Relaxed structures: Pm-3m LaCd(100) on P42/nmc ZrO2(001)

4 cells of LaCd(100) on 5 of ZrO2(001), with [001] along [120]; the film is strained by +2.9% and +2.9% in the plane and −5.8% along its normal. The learned potential PET-MAD placed the film on the substrate, for up to three pairs of terminations. DFT then relaxed up to 6 Å on each side of the interface, with the rest of the substrate held and the rest of the film rigid, and the same atoms of each slab alone.

The strained slab of Pm-3m LaCd(100) alone (12 Cd and 12 La atoms), relaxed in r2SCAN+rVV10:
24
Lattice="3.5958 7.1917 0 -7.1917 3.5958 0 0 0 22.4" pbc="T T F"
La 0.535 2.973 6.54
La -3.06 4.77 6.546
La 2.333 6.567 6.549
La -1.262 8.365 6.555
Cd -2.156 2.076 8.263
Cd -5.758 3.877 8.261
Cd -0.363 5.663 8.266
Cd -3.965 7.464 8.263
La 0.536 2.973 10.147
La -3.06 4.771 10.143
La 2.334 6.57 10.14
La -1.263 8.368 10.135
Cd -2.163 2.072 12.064
Cd -5.759 3.87 12.064
Cd -0.365 5.668 12.064
Cd -3.961 7.466 12.064
La 0.528 2.959 13.935
La -3.067 4.757 13.935
La 2.326 6.555 13.935
La -1.27 8.353 13.935
Cd -2.166 2.06 15.644
Cd -5.762 3.858 15.644
Cd -0.368 5.656 15.644
Cd -3.964 7.453 15.644

The interface (12 Cd, 12 La, 70 O and 35 Zr atoms), relaxed in r2SCAN+rVV10:
129
Lattice="3.5958 7.1917 0 -7.1917 3.5958 0 0 0 43.2" pbc="T T F"
O -5.412 3.603 7.579
O -1.817 3.603 7.579
O 1.779 3.603 7.579
O -1.817 7.199 7.579
O 1.779 7.199 7.579
Zr -1.815 1.804 8.527
Zr -5.41 5.4 8.527
Zr -1.815 5.4 8.527
Zr 1.781 5.4 8.527
Zr -1.815 8.995 8.527
O -3.612 1.808 9.464
O -0.016 1.808 9.464
O -3.612 5.404 9.464
O -0.016 5.404 9.464
O -3.612 9 9.464
O -5.41 3.605 10.196
O -1.815 3.605 10.196
O 1.781 3.605 10.196
O -1.815 7.201 10.196
O 1.781 7.201 10.196
Zr -3.615 3.597 11.166
Zr -0.019 3.597 11.166
Zr -3.615 7.193 11.166
Zr -0.019 7.193 11.166
Zr 3.577 7.193 11.166
O -0.006 1.799 12.172
O -3.602 5.395 12.172
O -0.006 5.395 12.172
O -3.602 8.991 12.172
O -0.006 8.991 12.172
O -5.395 3.596 12.776
O -1.799 3.596 12.776
O 1.796 3.596 12.776
O -1.8 7.192 12.776
O 1.796 7.192 12.776
Zr -1.798 1.798 13.786
Zr -5.394 5.394 13.786
Zr -1.798 5.394 13.786
Zr 1.798 5.394 13.786
Zr -1.798 8.99 13.786
O -3.596 1.798 14.827
O 0 1.798 14.827
O -3.596 5.394 14.827
O 0 5.394 14.827
O -3.596 8.99 14.827
O -5.394 3.596 15.345
O -1.798 3.596 15.345
O 1.798 3.596 15.345
O -1.798 7.192 15.345
O 1.798 7.192 15.345
Zr 0 0 16.387
Zr -3.596 3.596 16.387
Zr 0 3.596 16.387
Zr -3.596 7.192 16.387
Zr 0 7.192 16.387
O -3.596 1.798 17.428
O 0 1.798 17.428
O -3.596 5.394 17.428
O 0 5.394 17.428
O -3.596 8.99 17.428
O -5.394 3.596 17.946
O -1.798 3.596 17.946
O 1.798 3.596 17.946
O -1.798 7.192 17.946
O 1.798 7.192 17.946
Zr -1.798 1.798 18.987
Zr -5.394 5.394 18.987
Zr -1.798 5.394 18.987
Zr 1.798 5.394 18.987
Zr -1.798 8.99 18.987
O -3.596 1.822 20.007
O -0.002 1.817 20.019
O -3.596 5.405 20.001
O 0.004 5.406 20.014
O -3.6 8.994 20.011
O -5.41 3.612 20.559
O -1.794 3.621 20.614
O 1.796 3.609 20.624
O -1.794 7.212 20.555
O 1.79 7.216 20.57
Zr -0.019 0.037 21.59
Zr -3.616 3.631 21.58
Zr 0.008 3.615 21.624
Zr -3.56 7.23 21.598
Zr -0.005 7.226 21.602
O -3.614 1.839 22.58
O -0.035 1.819 22.621
O -3.632 5.426 22.573
O -0.065 5.421 22.606
O -3.618 9.025 22.595
O -5.377 3.649 23.177
O -1.853 7.24 23.179
O 1.764 7.2 23.211
O -1.85 3.607 23.362
O 1.681 3.646 23.369
Zr -1.835 9.074 24.138
Zr -1.833 1.762 24.25
Zr -5.422 5.388 24.235
Zr -1.832 5.456 24.174
Zr 1.701 5.462 24.254
O -3.589 5.811 25.107
O -0.1 8.537 25.088
O 0.008 1.494 25.203
O -0.124 5.71 25.194
O -3.598 9.182 25.172
Cd -4.08 3.988 26.801
Cd -3.585 7.224 26.963
Cd -1.23 2.874 27.085
La -3.599 10.575 27.121
Cd 0.863 4.848 27.166
La -0.124 7.962 27.281
La -1.999 5.066 29.083
La -5.71 6.284 29.157
Cd -4.643 3.229 29.838
Cd -2.985 8.128 29.929
Cd -1.605 1.823 29.953
Cd 1.185 5.982 29.972
La -2 4.829 32.215
La -5.596 6.627 32.215
La -0.202 8.425 32.215
La -3.798 10.223 32.215
Cd -1.097 2.13 34.099
Cd -4.693 3.928 34.099
Cd 0.7 5.726 34.099
Cd -2.896 7.524 34.099
La -1.997 4.822 35.73
La -5.592 6.62 35.73
La -0.199 8.418 35.73
La -3.794 10.216 35.73

The strained slab of Pm-3m LaCd(100) alone (12 Cd and 12 La atoms), relaxed in r2SCAN+rVV10:
24
Lattice="3.5958 7.1917 0 -7.1917 3.5958 0 0 0 22.4" pbc="T T F"
Cd -1.105 2.22 6.506
Cd -4.725 4.044 6.505
Cd 0.719 5.855 6.506
Cd -2.922 7.662 6.506
La -2.006 4.945 8.318
La -5.607 6.743 8.335
La -0.213 8.541 8.333
La -3.803 10.339 8.351
Cd -1.117 2.262 10.233
Cd -4.694 4.054 10.233
Cd 0.677 5.846 10.232
Cd -2.906 7.633 10.232
La -2.012 4.952 12.142
La -5.608 6.75 12.142
La -0.214 8.547 12.142
La -3.81 10.345 12.142
Cd -1.109 2.253 14.026
Cd -4.705 4.051 14.026
Cd 0.689 5.849 14.026
Cd -2.907 7.647 14.026
La -2.008 4.945 15.657
La -5.604 6.743 15.657
La -0.21 8.541 15.657
La -3.806 10.339 15.657
